Relaxed crystal structures

Mg2Ag5Ga3 (C2/c), relaxed in r2SCAN:
{"group": "C2/c", "cell": {"a": 10.052, "b": 12.802, "c": 5.509, "beta": 96.89}, "sites": [["Mg", "8f", 0.1246, 0.2437, 0.1196], ["Ag", "4e", 0, 0.0379, 0.25], ["Ag", "8f", 0.1163, 0.3446, 0.6151], ["Ag", "8f", 0.2463, 0.4588, 0.0053], ["Ga", "4e", 0, 0.4657, 0.25], ["Ga", "8f", 0.1336, 0.1447, 0.6144]]}

Mg4Ag3Zn (R-3m), relaxed in r2SCAN:
{"group": "R-3m", "cell": {"a": 4.657, "c": 22.828}, "sites": [["Mg", "6c", 0, 0, 0.1252], ["Mg", "6c", 0, 0, 0.3753], ["Ag", "3a", 0, 0, 0], ["Ag", "6c", 0, 0, 0.2502], ["Zn", "3b", 0, 0, 0.5]]}

MgAg (Pm-3m), relaxed in LDA:
{"group": "Pm-3m", "cell": {"a": 3.235}, "sites": [["Mg", "1a", 0, 0, 0], ["Ag", "1b", 0.5, 0.5, 0.5]]}

Mg2Ag5Cd5 (C2/m), relaxed in r2SCAN:
{"group": "C2/m", "cell": {"a": 13.229, "b": 3.926, "c": 9.753, "beta": 116.85}, "sites": [["Mg", "4i", 0.4191, 0, 0.7475], ["Ag", "2a", 0, 0, 0], ["Ag", "4i", 0.0814, 0, 0.7499], ["Ag", "4i", 0.1655, 0, 0.4933], ["Cd", "2d", 0, 0.5, 0.5], ["Cd", "4i", 0.2542, 0, 0.2584], ["Cd", "4i", 0.3374, 0, 1.0009]]}

Mg2Ag5Cd5 (C2/m), relaxed in r2SCAN:
{"group": "C2/m", "cell": {"a": 14.691, "b": 4.649, "c": 8.389, "beta": 127.92}, "sites": [["Mg", "4i", 0.0866, 0, 0.4259], ["Ag", "4i", 0.8356, 0, 0.1721], ["Ag", "4i", 0.6638, 0, 0.3291], ["Ag", "2d", 0, 0.5, 0.5], ["Cd", "2a", 0, 0, 0], ["Cd", "4i", 0.4135, 0, 0.0881], ["Cd", "4i", 0.2538, 0, 0.2581]]}

Mg2Ag3Ga3 (Pmmm), relaxed in r2SCAN:
{"group": "Pmmm", "cell": {"a": 4.065, "b": 4.182, "c": 8.175}, "sites": [["Mg", "2q", 0, 0, 0.2497], ["Ag", "1b", 0.5, 0, 0], ["Ag", "1d", 0.5, 0, 0.5], ["Ag", "1e", 0, 0.5, 0], ["Ga", "1g", 0, 0.5, 0.5], ["Ga", "2t", 0.5, 0.5, 0.2523]]}

MgAgHg (I4mm), relaxed in r2SCAN:
{"group": "I4mm", "cell": {"a": 3.543, "c": 9.114}, "sites": [["Mg", "2a", 0, 0, 0], ["Ag", "2a", 0, 0, 0.3423], ["Hg", "2a", 0, 0, 0.6694]]}

Mg5Ag3 (Im-3m), relaxed in r2SCAN:
{"group": "Im-3m", "cell": {"a": 6.704}, "sites": [["Mg", "2a", 0, 0, 0], ["Mg", "8c", 0.25, 0.25, 0.25], ["Ag", "6b", 0, 0.5, 0.5]]}
